Relaxed point defects in Sc3GeN2 (P63/mmc)

Each is one defect in a periodic cell, named by the atoms that it adds and removes. Nearby atoms may have rearranged, and its site needn't be the most stable one. Unless it was free, the lattice is the bulk crystal's, which may come from another functional.

O in place of one N atom (Ge18N35OSc54), relaxed in r2SCAN:
108
Lattice="-9.659 0 0 4.8295 -8.3649 0 0 0 18.6887" pbc="T T T"
Sc -4.829 -8.359 -0.002
Sc 1.612 -8.364 -0.001
Sc -6.434 -5.579 -0.002
Sc 0 -5.571 -0.001
Sc -8.047 -2.787 -0.001
Sc -4.829 -2.783 -0.001
Sc -1.605 -2.791 -0.001
Sc -6.435 -0.002 -0.001
N -3.217 -7.434 1.332
N 0.003 -7.434 1.333
N 3.222 -7.434 1.326
N -4.827 -4.646 1.332
N -1.608 -4.646 1.327
N 1.612 -4.646 1.333
N -6.437 -1.858 1.327
N -3.217 -1.857 1.333
N 0.002 -1.857 1.333
Sc -4.816 -6.498 2.488
Sc -1.608 -6.517 2.486
Sc 1.602 -6.498 2.486
Sc -6.437 -3.729 2.486
Sc -3.228 -3.71 2.486
Sc 0.013 -3.71 2.489
Sc -8.058 -0.922 2.486
Sc -4.816 -0.922 2.489
Sc -1.607 -0.94 2.486
Ge 1.772 -8.271 4.674
Ge 4.675 -8.268 4.675
Ge 3.226 -5.759 4.675
Ge -3.061 -5.485 4.675
Ge -0.157 -5.482 4.676
Ge -1.607 -2.971 4.676
Ge -7.891 -2.697 4.675
Ge -4.986 -2.695 4.674
Ge -6.437 -0.183 4.674
Sc -4.816 -6.498 6.861
Sc -1.606 -6.52 6.859
Sc 1.599 -6.5 6.859
Sc -6.436 -3.727 6.859
Sc -3.23 -3.708 6.859
Sc 0.014 -3.71 6.861
Sc -8.055 -0.922 6.859
Sc -4.816 -0.922 6.856
Sc -1.61 -0.942 6.859
N -3.224 -7.43 8.027
N 0.002 -7.434 8.014
N 3.229 -7.43 8.032
N -4.827 -4.653 8.027
N -1.612 -4.649 8.025
N 1.617 -4.649 8.02
N -6.437 -1.857 8.019
N -3.217 -1.858 8.014
N 0.002 -1.852 8.02
Sc 1.611 -8.364 9.347
Sc -3.19 -5.56 9.331
Sc 0.001 -5.57 9.349
Sc 3.197 -5.564 9.331
Sc -8.048 -2.788 9.348
Sc -4.829 -2.783 9.347
Sc -1.604 -2.791 9.349
Sc -6.434 -0.003 9.347
Sc 0 -0.026 9.331
O -4.827 -6.505 10.67
N -1.621 -6.505 10.679
N 1.626 -6.505 10.679
N -6.431 -3.728 10.679
N -3.224 -3.728 10.679
N 0.002 -3.717 10.673
N -8.054 -0.917 10.679
N -4.827 -0.928 10.673
N -1.601 -0.917 10.679
Sc 0.002 -7.421 11.832
Sc -1.618 -4.652 11.84
Sc 1.623 -4.652 11.836
Sc -6.449 -1.864 11.837
Sc -3.206 -1.864 11.832
Sc 0.002 -1.845 11.836
Sc -3.18 -7.456 11.851
Sc 3.184 -7.456 11.855
Sc -4.827 -4.602 11.851
Ge -4.827 -8.167 14.009
Ge -6.267 -5.673 14.009
Ge -3.39 -5.675 14.009
Ge 0.003 -5.382 14.015
Ge -1.439 -2.883 14.015
Ge 1.442 -2.885 14.015
Ge -4.827 -2.594 14.013
Ge -6.269 -0.095 14.014
Ge -3.386 -0.096 14.014
Sc -3.205 -7.441 16.199
Sc 0.002 -7.42 16.201
Sc 3.21 -7.441 16.195
Sc -1.619 -4.652 16.197
Sc 1.623 -4.652 16.201
Sc -4.827 -4.632 16.199
Sc -6.449 -1.864 16.197
Sc -3.205 -1.864 16.201
Sc 0.002 -1.845 16.201
N -4.827 -6.505 17.358
N -1.608 -6.505 17.352
N 1.613 -6.505 17.352
N -6.437 -3.717 17.352
N -3.218 -3.717 17.352
N 0.002 -3.717 17.36
N -8.047 -0.928 17.352
N -4.827 -0.928 17.358
N -1.608 -0.928 17.352
Sc -3.218 -5.576 18.687

One Sc vacancy (Ge18N36Sc53), relaxed in r2SCAN:
107
Lattice="-9.659 0 0 4.8295 -8.3649 0 0 0 18.6887" pbc="T T T"
Sc -4.829 -8.321 0.048
Sc -6.401 -5.599 0.048
Sc -3.258 -5.599 0.048
Sc 0 -5.574 0.001
Sc -1.608 -2.79 0.001
Sc 1.608 -2.79 0.001
N -3.105 -7.502 1.221
N 3.105 -7.502 1.221
N -4.829 -4.515 1.221
N 0 -7.44 1.339
N -1.627 -4.657 1.336
N 1.627 -4.657 1.336
N -6.435 -1.857 1.339
N -3.224 -1.857 1.339
N 0 -1.839 1.336
Sc -1.667 -6.524 2.461
Sc 1.667 -6.524 2.461
Sc -6.395 -3.758 2.461
Sc -3.264 -3.758 2.461
Sc 0 -3.718 2.495
Sc -8.062 -0.871 2.461
Sc -4.829 -0.929 2.492
Sc -1.597 -0.871 2.461
Ge -4.829 -8.236 4.636
Ge -6.328 -5.641 4.636
Ge -3.331 -5.641 4.636
Ge -1.675 -8.328 4.672
Ge 1.675 -8.328 4.672
Ge 0 -5.596 4.669
Ge -4.829 -2.863 4.672
Ge -8.033 -2.779 4.669
Ge -1.626 -2.779 4.669
Sc 0 -3.718 6.835
Sc -4.829 -0.929 6.83
Sc -4.829 -6.506 6.881
Sc -1.62 -6.502 6.856
Sc 1.62 -6.502 6.856
Sc -6.438 -3.729 6.856
Sc -3.221 -3.729 6.856
Sc -8.058 -0.923 6.856
Sc -1.601 -0.923 6.856
N -3.215 -7.438 8.03
N 0 -7.436 8.003
N 3.215 -7.438 8.03
N -4.829 -4.642 8.03
N -1.609 -4.647 8.015
N 1.609 -4.647 8.015
N -6.438 -1.858 8.003
N -3.221 -1.858 8.003
N 0 -1.86 8.015
Sc -3.218 -5.576 9.348
Sc 0 -5.575 9.337
Sc 3.218 -5.576 9.348
Sc -4.829 -2.785 9.34
Sc -1.608 -2.789 9.337
Sc 1.608 -2.789 9.337
Sc -6.436 -0.002 9.34
Sc -3.223 -0.002 9.34
Sc 0 -0.001 9.348
N -4.829 -6.506 10.676
N -1.608 -6.506 10.675
N 1.608 -6.506 10.675
N -6.44 -3.716 10.675
N -3.219 -3.716 10.675
N 0 -3.718 10.668
N -8.048 -0.931 10.675
N -4.829 -0.929 10.678
N -1.611 -0.931 10.675
Sc -3.219 -7.436 11.829
Sc 0 -7.433 11.834
Sc 3.219 -7.436 11.829
Sc -4.829 -4.646 11.829
Sc -1.61 -4.647 11.826
Sc 1.61 -4.647 11.826
Sc -6.442 -1.86 11.834
Sc -3.217 -1.86 11.834
Sc 0 -1.859 11.826
Ge -1.618 -8.36 14.007
Ge 1.618 -8.36 14.007
Ge -4.829 -8.346 14.016
Ge -6.423 -5.586 14.016
Ge -3.236 -5.586 14.016
Ge 0 -5.534 14.012
Ge -4.829 -2.798 14.007
Ge -1.573 -2.81 14.012
Ge 1.573 -2.81 14.012
Sc -3.224 -7.433 16.205
Sc 0 -7.424 16.176
Sc 3.224 -7.433 16.205
Sc -4.829 -4.652 16.205
Sc -1.617 -4.651 16.215
Sc 1.617 -4.651 16.215
Sc -6.449 -1.865 16.176
Sc -3.21 -1.865 16.176
Sc 0 -1.851 16.215
N -1.6 -6.506 17.339
N 1.6 -6.506 17.339
N -6.444 -3.71 17.339
N -3.215 -3.71 17.339
N -8.045 -0.938 17.339
N -4.829 -0.929 17.307
N -1.614 -0.938 17.339
N -4.829 -6.506 17.374
N 0 -3.718 17.373
Sc -4.829 -2.781 18.672
Sc -6.433 -0.004 18.672
Sc -3.226 -0.004 18.672

One N vacancy (Ge18N35Sc54), relaxed in r2SCAN:
107
Lattice="-9.659 0 0 4.8295 -8.3649 0 0 0 18.6887" pbc="T T T"
Sc 0 -5.574 0.002
Sc -4.829 -2.786 0.001
Sc -1.607 -2.79 0.002
Sc 1.607 -2.79 0.002
Sc -6.437 -0.001 0.001
Sc -3.222 -0.001 0.001
N -3.218 -7.436 1.328
N 0 -7.434 1.331
N 3.218 -7.436 1.328
N -4.829 -4.646 1.328
N -1.611 -4.648 1.331
N 1.611 -4.648 1.331
N -6.441 -1.86 1.331
N -3.218 -1.86 1.331
N 0 -1.858 1.331
Sc -4.829 -6.506 2.477
Sc -1.611 -6.506 2.487
Sc 1.611 -6.506 2.487
Sc -6.439 -3.719 2.487
Sc -3.22 -3.719 2.487
Sc 0 -3.718 2.487
Sc -8.05 -0.929 2.487
Sc -4.829 -0.929 2.484
Sc -1.609 -0.929 2.487
Ge -4.829 -8.333 4.673
Ge -6.412 -5.593 4.673
Ge -3.247 -5.593 4.673
Ge 0 -5.563 4.67
Ge -4.829 -2.776 4.669
Ge -1.598 -2.795 4.67
Ge 1.598 -2.795 4.67
Ge -6.429 -0.006 4.669
Ge -3.23 -0.006 4.669
Sc -1.604 -6.51 6.847
Sc 1.604 -6.51 6.847
Sc -6.438 -3.711 6.847
Sc -3.221 -3.711 6.847
Sc -8.043 -0.932 6.847
Sc -1.616 -0.932 6.847
Sc -4.829 -6.506 6.882
Sc 0 -3.718 6.853
Sc -4.829 -0.929 6.857
N -3.225 -7.433 8.027
N 0 -7.435 8.009
N 3.225 -7.433 8.027
N -4.829 -4.653 8.027
N -1.617 -4.651 8.016
N 1.617 -4.651 8.016
N -6.44 -1.859 8.009
N -3.219 -1.859 8.009
N 0 -1.851 8.016
Sc 0 -5.571 9.342
Sc -3.159 -5.542 9.311
Sc 3.159 -5.542 9.311
Sc -4.829 -2.789 9.343
Sc -1.605 -2.791 9.342
Sc 1.605 -2.791 9.342
Sc 0 -0.07 9.311
Sc -6.44 0 9.343
Sc -3.219 0 9.343
N -1.62 -6.509 10.679
N 1.62 -6.509 10.679
N -6.431 -3.725 10.679
N -3.228 -3.725 10.679
N 0 -3.718 10.67
N -8.051 -0.919 10.679
N -4.829 -0.929 10.671
N -1.608 -0.919 10.679
Sc 0 -7.422 11.828
Sc -1.626 -4.657 11.832
Sc 1.626 -4.657 11.832
Sc -6.451 -1.866 11.828
Sc -3.208 -1.866 11.828
Sc 0 -1.84 11.832
Sc -3.125 -7.49 11.896
Sc 3.125 -7.49 11.896
Sc -4.829 -4.538 11.896
Ge -4.829 -8.147 14.014
Ge -6.25 -5.686 14.014
Ge -3.409 -5.686 14.014
Ge 0 -5.37 14.013
Ge -1.431 -2.892 14.013
Ge 1.431 -2.892 14.013
Ge -4.829 -2.561 14.023
Ge -6.243 -0.114 14.023
Ge -3.416 -0.114 14.023
Sc -3.206 -7.443 16.196
Sc 0 -7.42 16.205
Sc 3.206 -7.443 16.196
Sc -1.622 -4.654 16.201
Sc 1.622 -4.654 16.201
Sc -4.829 -4.632 16.196
Sc -6.453 -1.867 16.205
Sc -3.206 -1.867 16.205
Sc 0 -1.845 16.201
N -4.829 -6.506 17.362
N -1.61 -6.505 17.353
N 1.61 -6.505 17.353
N -6.44 -3.719 17.353
N -3.219 -3.719 17.353
N 0 -3.718 17.36
N -8.05 -0.929 17.353
N -4.829 -0.929 17.362
N -1.609 -0.929 17.353
Sc -4.829 -8.362 18.686
Sc -6.437 -5.578 18.686
Sc -3.222 -5.578 18.686
